Relaxed surfaces of PdSn (Pnma)

Miller indices refer to the conventional cell with roughly a = 6.2 Å, b = 3.9 Å, c = 6.4 Å. A slab's termination, or an adsorbate's site, needn't be the most stable one. Unless it was free, the lattice is the bulk crystal's, which may come from another functional.

A (001) slab (8 Pd and 8 Sn atoms), relaxed in RPBE:
16
Lattice="4.0387 0 0 0 6.2349 0 0 0 26.0813" pbc="T T F"
Sn 1.01 1.047 7.216
Pd 3.029 2.831 7.945
Pd 3.029 6.123 8.645
Sn 1.01 4.27 9.041
Sn 3.029 1.854 10.487
Pd 1.01 6.226 11.009
Pd 1.01 3.19 11.768
Sn 3.029 5.025 12.438
Sn 1.01 1.21 13.643
Pd 3.029 3.045 14.314
Pd 3.029 0.009 15.072
Sn 1.01 4.381 15.594
Sn 3.029 1.965 17.04
Pd 1.01 0.112 17.437
Pd 1.01 3.404 18.136
Sn 3.029 5.188 18.866

A (001) slab with C added as an adsorbate (1 C, 16 Pd and 16 Sn atoms), relaxed in RPBE with the first 16 atoms held:
33
Lattice="4.0387 6.2349 0 -4.0387 6.2349 0 0 0 26.0813" pbc="T T F"
Sn -3.029 7.282 5.966
Sn 1.01 7.282 5.966
Pd -1.01 2.831 6.695
Pd -1.01 9.066 6.695
Pd -1.01 6.123 7.395
Pd 3.029 6.123 7.395
Sn 1.01 4.27 7.791
Sn 1.01 10.505 7.791
Sn -1.01 1.854 9.237
Sn -1.01 8.089 9.237
Pd -3.029 6.226 9.759
Pd 1.01 6.226 9.759
Pd 1.01 3.19 10.518
Pd 1.01 9.425 10.518
Sn -1.01 5.025 11.188
Sn 3.029 5.025 11.188
Sn -3.033 7.458 12.397
Sn 1.014 7.458 12.397
Pd -1.01 3.072 13.066
Pd -1.01 9.269 13.088
Pd -1.01 6.161 13.791
Pd 3.029 6.29 13.835
Sn 1.044 4.37 14.399
Sn 0.975 10.605 14.399
Sn -1.01 2.047 15.767
Sn -1.01 8.002 15.779
Pd -3.134 6.315 16.278
Pd 1.115 6.315 16.278
Pd 1.088 3.355 16.946
Pd 0.931 9.59 16.946
Sn -1.01 5.077 17.545
C -1.01 9.558 17.511
Sn 3.029 5.448 18.171

A (001) slab with C added as an adsorbate (1 C, 16 Pd and 16 Sn atoms), relaxed in RPBE with the first 16 atoms held:
33
Lattice="4.0387 6.2349 0 -4.0387 6.2349 0 0 0 26.0813" pbc="T T F"
Sn -3.029 7.282 5.966
Sn 1.01 7.282 5.966
Pd -1.01 2.831 6.695
Pd -1.01 9.066 6.695
Pd -1.01 6.123 7.395
Pd 3.029 6.123 7.395
Sn 1.01 4.27 7.791
Sn 1.01 10.505 7.791
Sn -1.01 1.854 9.237
Sn -1.01 8.089 9.237
Pd -3.029 6.226 9.759
Pd 1.01 6.226 9.759
Pd 1.01 3.19 10.518
Pd 1.01 9.425 10.518
Sn -1.01 5.025 11.188
Sn 3.029 5.025 11.188
Sn -3.029 7.43 12.374
Sn 1.01 7.462 12.427
Pd -0.937 3.046 13.06
Pd -1.082 9.281 13.06
Pd -1.048 6.23 13.818
Pd 3.068 6.23 13.818
Sn 1.01 10.483 14.325
Sn 1.01 4.434 14.429
Sn -0.913 1.917 15.809
Sn -1.107 8.152 15.809
Pd -3.029 6.18 16.178
Pd 1.01 6.434 16.287
Pd 1.01 9.422 16.876
Pd 1.01 3.492 16.951
C -3.029 4.965 17.889
Sn -0.908 5.24 18.058
Sn 2.927 5.24 18.058

A (001) slab with C added as an adsorbate (1 C, 16 Pd and 16 Sn atoms), relaxed in RPBE with the first 16 atoms held:
33
Lattice="4.0387 6.2349 0 -4.0387 6.2349 0 0 0 26.0813" pbc="T T F"
Sn -3.029 7.282 5.966
Sn 1.01 7.282 5.966
Pd -1.01 2.831 6.695
Pd -1.01 9.066 6.695
Pd -1.01 6.123 7.395
Pd 3.029 6.123 7.395
Sn 1.01 4.27 7.791
Sn 1.01 10.505 7.791
Sn -1.01 1.854 9.237
Sn -1.01 8.089 9.237
Pd -3.029 6.226 9.759
Pd 1.01 6.226 9.759
Pd 1.01 3.19 10.518
Pd 1.01 9.425 10.518
Sn -1.01 5.025 11.188
Sn 3.029 5.025 11.188
Sn -3.005 7.427 12.383
Sn 0.985 7.427 12.383
Pd -1.01 2.974 13.005
Pd -1.01 9.303 13.048
Pd 3.029 6.2 13.832
Pd -1.01 6.323 13.946
Sn 0.955 4.363 14.29
Sn 1.065 10.597 14.29
Sn -1.01 1.975 15.689
Sn -1.01 8.65 15.823
Pd -3.063 6.371 16.12
Pd 1.044 6.371 16.12
C -1.01 6.504 16.274
Pd 0.8 3.5 16.922
Pd 1.219 9.735 16.922
Sn 3.029 5.144 17.631
Sn -1.01 5.231 18.095

A (001) slab (16 Pd and 16 Sn atoms), relaxed in RPBE with the first 16 atoms held:
32
Lattice="4.0387 6.2349 0 -4.0387 6.2349 0 0 0 26.0813" pbc="T T F"
Sn -3.029 7.282 5.966
Sn 1.01 7.282 5.966
Pd -1.01 2.831 6.695
Pd -1.01 9.066 6.695
Pd -1.01 6.123 7.395
Pd 3.029 6.123 7.395
Sn 1.01 4.27 7.791
Sn 1.01 10.505 7.791
Sn -1.01 1.854 9.237
Sn -1.01 8.089 9.237
Pd -3.029 6.226 9.759
Pd 1.01 6.226 9.759
Pd 1.01 3.19 10.518
Pd 1.01 9.425 10.518
Sn -1.01 5.025 11.188
Sn 3.029 5.025 11.188
Sn -3.029 7.442 12.394
Sn 1.01 7.446 12.392
Pd -1.009 3.037 13.054
Pd -1.01 9.272 13.054
Pd -1.005 6.24 13.823
Pd 3.024 6.24 13.823
Sn 1.01 4.369 14.342
Sn 1.01 10.614 14.335
Sn -1.013 1.969 15.784
Sn -1.007 8.204 15.784
Pd 1.01 6.343 16.179
Pd -3.029 6.352 16.179
Pd 1.01 3.4 16.885
Pd 1.01 9.649 16.879
Sn -1.009 5.203 17.623
Sn 3.028 5.203 17.623

A (001) slab with CH3 added as an adsorbate (1 C, 3 H, 16 Pd and 16 Sn atoms), relaxed in RPBE with the first 16 atoms held:
36
Lattice="4.0387 6.2349 0 -4.0387 6.2349 0 0 0 26.0813" pbc="T T F"
Sn -3.029 7.282 5.966
Sn 1.01 7.282 5.966
Pd -1.01 2.831 6.695
Pd -1.01 9.066 6.695
Pd -1.01 6.123 7.395
Pd 3.029 6.123 7.395
Sn 1.01 4.27 7.791
Sn 1.01 10.505 7.791
Sn -1.01 1.854 9.237
Sn -1.01 8.089 9.237
Pd -3.029 6.226 9.759
Pd 1.01 6.226 9.759
Pd 1.01 3.19 10.518
Pd 1.01 9.425 10.518
Sn -1.01 5.025 11.188
Sn 3.029 5.025 11.188
Sn -3.048 7.451 12.392
Sn 1.017 7.451 12.392
Pd -1.015 9.275 13.041
Pd -1.016 3.059 13.106
Pd 3.023 6.226 13.836
Pd -1.016 6.25 13.785
Sn 1.019 4.381 14.347
Sn 0.988 10.616 14.349
Sn -1.018 1.911 15.785
Sn -1.017 8.232 15.785
Pd -3.011 6.352 16.208
Pd 0.977 6.351 16.208
Pd 0.933 3.397 16.899
Pd 1.071 9.63 16.901
Sn 3.021 5.11 17.53
Sn -1.018 5.206 17.677
C -1.02 5.77 19.822
H -0.974 6.864 19.899
H -0.145 5.325 20.311
H -1.942 5.401 20.288

A (001) slab with CH3 added as an adsorbate (1 C, 3 H, 16 Pd and 16 Sn atoms), relaxed in RPBE with the first 16 atoms held:
36
Lattice="4.0387 6.2349 0 -4.0387 6.2349 0 0 0 26.0813" pbc="T T F"
Sn -3.029 7.282 5.966
Sn 1.01 7.282 5.966
Pd -1.01 2.831 6.695
Pd -1.01 9.066 6.695
Pd -1.01 6.123 7.395
Pd 3.029 6.123 7.395
Sn 1.01 4.27 7.791
Sn 1.01 10.505 7.791
Sn -1.01 1.854 9.237
Sn -1.01 8.089 9.237
Pd -3.029 6.226 9.759
Pd 1.01 6.226 9.759
Pd 1.01 3.19 10.518
Pd 1.01 9.425 10.518
Sn -1.01 5.025 11.188
Sn 3.029 5.025 11.188
Sn -3.028 7.439 12.39
Sn 1.011 7.45 12.401
Pd -0.986 3.042 13.047
Pd -1.03 9.277 13.046
Pd -1.007 6.233 13.809
Pd 3.029 6.232 13.808
Sn 1.011 10.597 14.294
Sn 1.012 4.333 14.491
Sn -0.935 1.981 15.761
Sn -1.085 8.216 15.762
Pd 1.011 6.46 16.126
Pd -3.03 6.274 16.183
Pd 1.011 9.622 16.824
Pd 1.007 3.237 17.254
Sn 2.939 5.147 17.546
Sn -0.918 5.153 17.549
C 0.985 2.657 19.339
H 0.084 2.05 19.484
H -2.157 8.282 19.497
H 0.981 3.507 20.031

A (101) slab (8 Pd and 8 Sn atoms), relaxed in RPBE:
16
Lattice="4.0387 0 0 0 9.0228 0 0 0 22.424" pbc="T T F"
Sn 1.01 7.851 7.298
Sn 1.01 2.44 7.957
Pd 3.029 0.58 8.257
Pd 1.01 5.226 8.307
Pd 3.029 3.473 9.62
Sn 3.029 6.289 9.745
Pd 1.01 8.16 10.094
Sn 3.029 0.89 10.919
Sn 1.01 3.419 11.505
Pd 3.029 5.171 12.33
Sn 1.01 7.042 12.679
Pd 1.01 0.835 12.804
Pd 3.029 8.105 14.117
Pd 1.01 3.728 14.167
Sn 3.029 1.868 14.467
Sn 3.029 5.48 15.125

A (101) slab with C added as an adsorbate (1 C, 16 Pd and 16 Sn atoms), relaxed in RPBE with the first 16 atoms held:
33
Lattice="8.0775 0 0 0 9.0228 0 0 0 22.424" pbc="T T F"
Sn 1.01 7.851 6.048
Sn 5.048 7.851 6.048
Sn 1.01 2.44 6.707
Sn 5.048 2.44 6.707
Pd 3.029 0.58 7.007
Pd 7.068 0.58 7.007
Pd 1.01 5.226 7.057
Pd 5.048 5.226 7.057
Pd 3.029 3.473 8.37
Pd 7.068 3.473 8.37
Sn 3.029 6.289 8.495
Sn 7.068 6.289 8.495
Pd 1.01 8.16 8.844
Pd 5.048 8.16 8.844
Sn 3.029 0.89 9.669
Sn 7.068 0.89 9.669
Sn 1.022 3.443 10.23
Sn 5.037 3.457 10.211
Pd 7.071 5.15 11.121
Pd 3.023 5.233 11.362
Sn 0.981 7.055 11.434
Sn 5.089 7.067 11.384
Pd 1.042 0.863 11.537
Pd 5.013 0.893 11.538
Pd 3.049 8.043 12.821
Pd 0.939 3.814 12.906
Pd 5.081 3.757 12.887
Pd 7.062 8.148 12.862
Sn 7.073 1.869 13.126
C 2.983 4.004 13.262
Sn 3.009 1.731 13.425
Sn 7.005 5.586 13.892
Sn 3.524 5.836 14.36

A (101) slab with C added as an adsorbate (1 C, 16 Pd and 16 Sn atoms), relaxed in RPBE with the first 16 atoms held:
33
Lattice="8.0775 0 0 0 9.0228 0 0 0 22.424" pbc="T T F"
Sn 1.01 7.851 6.048
Sn 5.048 7.851 6.048
Sn 1.01 2.44 6.707
Sn 5.048 2.44 6.707
Pd 3.029 0.58 7.007
Pd 7.068 0.58 7.007
Pd 1.01 5.226 7.057
Pd 5.048 5.226 7.057
Pd 3.029 3.473 8.37
Pd 7.068 3.473 8.37
Sn 3.029 6.289 8.495
Sn 7.068 6.289 8.495
Pd 1.01 8.16 8.844
Pd 5.048 8.16 8.844
Sn 3.029 0.89 9.669
Sn 7.068 0.89 9.669
Sn 1.01 3.397 10.152
Sn 5.048 3.461 10.256
Pd 2.991 5.168 11.116
Pd 7.106 5.168 11.116
Sn 5.048 6.975 11.308
Pd 5.048 0.913 11.499
Pd 1.01 0.858 11.584
Sn 1.01 7.048 11.661
Pd 1.01 3.601 12.797
Pd 3.174 8.171 12.784
Pd 6.922 8.171 12.784
Pd 5.048 3.74 12.942
Sn 3.07 1.867 13.216
Sn 7.027 1.867 13.216
C 1.01 5.476 13.571
Sn 3.169 5.657 13.997
Sn 6.928 5.657 13.997

A (101) slab (16 Pd and 16 Sn atoms), relaxed in RPBE with the first 16 atoms held:
32
Lattice="8.0775 0 0 0 9.0228 0 0 0 22.424" pbc="T T F"
Sn 1.01 7.851 6.048
Sn 5.048 7.851 6.048
Sn 1.01 2.44 6.707
Sn 5.048 2.44 6.707
Pd 3.029 0.58 7.007
Pd 7.068 0.58 7.007
Pd 1.01 5.226 7.057
Pd 5.048 5.226 7.057
Pd 3.029 3.473 8.37
Pd 7.068 3.473 8.37
Sn 3.029 6.289 8.495
Sn 7.068 6.289 8.495
Pd 1.01 8.16 8.844
Pd 5.048 8.16 8.844
Sn 3.029 0.89 9.669
Sn 7.068 0.89 9.669
Sn 5.049 3.43 10.248
Sn 1.009 3.429 10.251
Pd 3.031 5.185 11.087
Pd 7.065 5.188 11.086
Sn 1.011 7.05 11.428
Sn 5.045 7.057 11.429
Pd 1.012 0.842 11.548
Pd 5.046 0.848 11.547
Pd 1.003 3.739 12.914
Pd 5.051 3.728 12.911
Pd 3.027 8.1 12.881
Pd 7.068 8.099 12.873
Sn 3.025 1.872 13.205
Sn 7.07 1.865 13.203
Sn 3.029 5.473 13.88
Sn 7.058 5.484 13.881

A (101) slab with CH3 added as an adsorbate (1 C, 3 H, 16 Pd and 16 Sn atoms), relaxed in RPBE with the first 16 atoms held:
36
Lattice="8.0775 0 0 0 9.0228 0 0 0 22.424" pbc="T T F"
Sn 1.01 7.851 6.048
Sn 5.048 7.851 6.048
Sn 1.01 2.44 6.707
Sn 5.048 2.44 6.707
Pd 3.029 0.58 7.007
Pd 7.068 0.58 7.007
Pd 1.01 5.226 7.057
Pd 5.048 5.226 7.057
Pd 3.029 3.473 8.37
Pd 7.068 3.473 8.37
Sn 3.029 6.289 8.495
Sn 7.068 6.289 8.495
Pd 1.01 8.16 8.844
Pd 5.048 8.16 8.844
Sn 3.029 0.89 9.669
Sn 7.068 0.89 9.669
Sn 0.992 3.418 10.238
Sn 5.066 3.418 10.238
Pd 3.029 5.099 11.065
Pd 7.068 5.232 11.061
Sn 1.104 7.039 11.413
Sn 4.955 7.038 11.414
Pd 1.002 0.871 11.574
Pd 5.056 0.87 11.574
Pd 7.068 8.064 12.646
Pd 0.895 3.737 12.894
Pd 5.162 3.74 12.894
Pd 3.029 8.149 12.938
Sn 3.03 1.982 13.139
Sn 7.066 1.763 13.42
Sn 3.027 5.433 13.854
Sn 7.07 5.57 13.872
C 7.062 1.384 15.612
H 6.169 0.801 15.864
H 7.965 0.819 15.871
H 7.048 2.345 16.14

A (011) slab with C added as an adsorbate (1 C, 12 Pd and 12 Sn atoms), relaxed in RPBE with the first 12 atoms held:
25
Lattice="6.2349 0 0 0 7.6712 0 0 0 23.5184" pbc="T T F"
Sn 4.235 0.86 5.966
Sn 5.118 4.696 5.966
Pd 6.222 2.386 7.038
Pd 3.131 6.222 7.038
Pd 3.212 3.154 7.257
Pd 6.14 6.99 7.257
Sn 1.934 0.867 8.162
Sn 1.183 4.702 8.162
Sn 4.957 2.775 9.36
Sn 4.395 6.611 9.36
Pd 0.068 0.581 10.339
Pd 3.05 4.417 10.339
Pd 3.178 1.166 10.665
Pd 6.155 4.981 10.685
Sn 1.892 6.611 11.606
Sn 1.256 2.784 11.684
Sn 5.065 0.737 12.846
Sn 4.262 4.479 12.857
Pd 0.07 6.091 13.658
Pd 2.97 2.233 13.766
Pd 0.029 2.991 14.036
Pd 3.173 6.771 13.977
C 1.487 6.354 15.106
Sn 1.038 0.784 15.404
Sn 2.152 4.328 15.509

A (011) slab with C added as an adsorbate (1 C, 12 Pd and 12 Sn atoms), relaxed in RPBE with the first 12 atoms held:
25
Lattice="6.2349 0 0 0 7.6712 0 0 0 23.5184" pbc="T T F"
Sn 4.235 0.86 5.966
Sn 5.118 4.696 5.966
Pd 6.222 2.386 7.038
Pd 3.131 6.222 7.038
Pd 3.212 3.154 7.257
Pd 6.14 6.99 7.257
Sn 1.934 0.867 8.162
Sn 1.183 4.702 8.162
Sn 4.957 2.775 9.36
Sn 4.395 6.611 9.36
Pd 0.068 0.581 10.339
Pd 3.05 4.417 10.339
Pd 3.186 1.177 10.687
Pd 6.174 5.002 10.673
Sn 1.212 2.764 11.633
Sn 1.889 6.631 11.608
Sn 5.019 0.729 12.863
Sn 4.321 4.532 12.872
Pd 3.037 2.219 13.66
Pd 0.059 6.224 13.782
Pd 0.396 3.473 14.109
Pd 2.885 6.628 14.108
C 1.513 5.137 14.636
Sn 1.075 0.937 15.159
Sn 2.721 3.812 15.929

A (011) slab with C added as an adsorbate (1 C, 12 Pd and 12 Sn atoms), relaxed in RPBE with the first 12 atoms held:
25
Lattice="6.2349 0 0 0 7.6712 0 0 0 23.5184" pbc="T T F"
Sn 4.235 0.86 5.966
Sn 5.118 4.696 5.966
Pd 6.222 2.386 7.038
Pd 3.131 6.222 7.038
Pd 3.212 3.154 7.257
Pd 6.14 6.99 7.257
Sn 1.934 0.867 8.162
Sn 1.183 4.702 8.162
Sn 4.957 2.775 9.36
Sn 4.395 6.611 9.36
Pd 0.068 0.581 10.339
Pd 3.05 4.417 10.339
Pd 6.21 4.956 10.641
Pd 3.171 1.137 10.718
Sn 1.822 6.624 11.675
Sn 1.234 2.779 11.799
Sn 4.367 4.849 12.745
Sn 5.172 0.653 12.867
Pd 3.155 2.201 13.675
Pd 0.247 6.145 13.885
Pd 3.083 6.938 14.009
Pd 6.024 3.129 14.27
C 4.084 3.676 14.711
Sn 1.184 0.884 15.166
Sn 2.122 4.57 15.345

A (011) slab (12 Pd and 12 Sn atoms), relaxed in RPBE with the first 12 atoms held:
24
Lattice="6.2349 0 0 0 7.6712 0 0 0 23.5184" pbc="T T F"
Sn 4.235 0.86 5.966
Sn 5.118 4.696 5.966
Pd 6.222 2.386 7.038
Pd 3.131 6.222 7.038
Pd 3.212 3.154 7.257
Pd 6.14 6.99 7.257
Sn 1.934 0.867 8.162
Sn 1.183 4.702 8.162
Sn 4.957 2.775 9.36
Sn 4.395 6.611 9.36
Pd 0.068 0.581 10.339
Pd 3.05 4.417 10.339
Pd 3.187 1.133 10.683
Pd 6.165 4.969 10.685
Sn 1.272 2.77 11.653
Sn 1.844 6.606 11.653
Sn 5.05 0.845 12.858
Sn 4.3 4.682 12.859
Pd 3.017 2.393 13.754
Pd 0.098 6.229 13.755
Pd 0.018 3.165 13.978
Pd 3.097 7.001 13.979
Sn 1.108 0.855 15.05
Sn 2.006 4.691 15.048

A (011) slab with CH3 added as an adsorbate (1 C, 3 H, 12 Pd and 12 Sn atoms), relaxed in RPBE with the first 12 atoms held:
28
Lattice="6.2349 0 0 0 7.6712 0 0 0 23.5184" pbc="T T F"
Sn 4.235 0.86 5.966
Sn 5.118 4.696 5.966
Pd 6.222 2.386 7.038
Pd 3.131 6.222 7.038
Pd 3.212 3.154 7.257
Pd 6.14 6.99 7.257
Sn 1.934 0.867 8.162
Sn 1.183 4.702 8.162
Sn 4.957 2.775 9.36
Sn 4.395 6.611 9.36
Pd 0.068 0.581 10.339
Pd 3.05 4.417 10.339
Pd 3.18 1.135 10.659
Pd 6.149 4.971 10.702
Sn 1.28 2.778 11.632
Sn 1.855 6.599 11.629
Sn 5.014 0.868 12.86
Sn 4.261 4.689 12.876
Pd 0.079 6.248 13.712
Pd 2.987 2.422 13.792
Pd 0.015 3.181 13.94
Pd 3.088 6.992 13.976
Sn 1.112 0.848 15.004
Sn 1.967 4.719 15.067
C 0.541 0.86 17.142
H 5.701 1.062 17.221
H 0.774 7.552 17.577
H 1.11 1.647 17.652
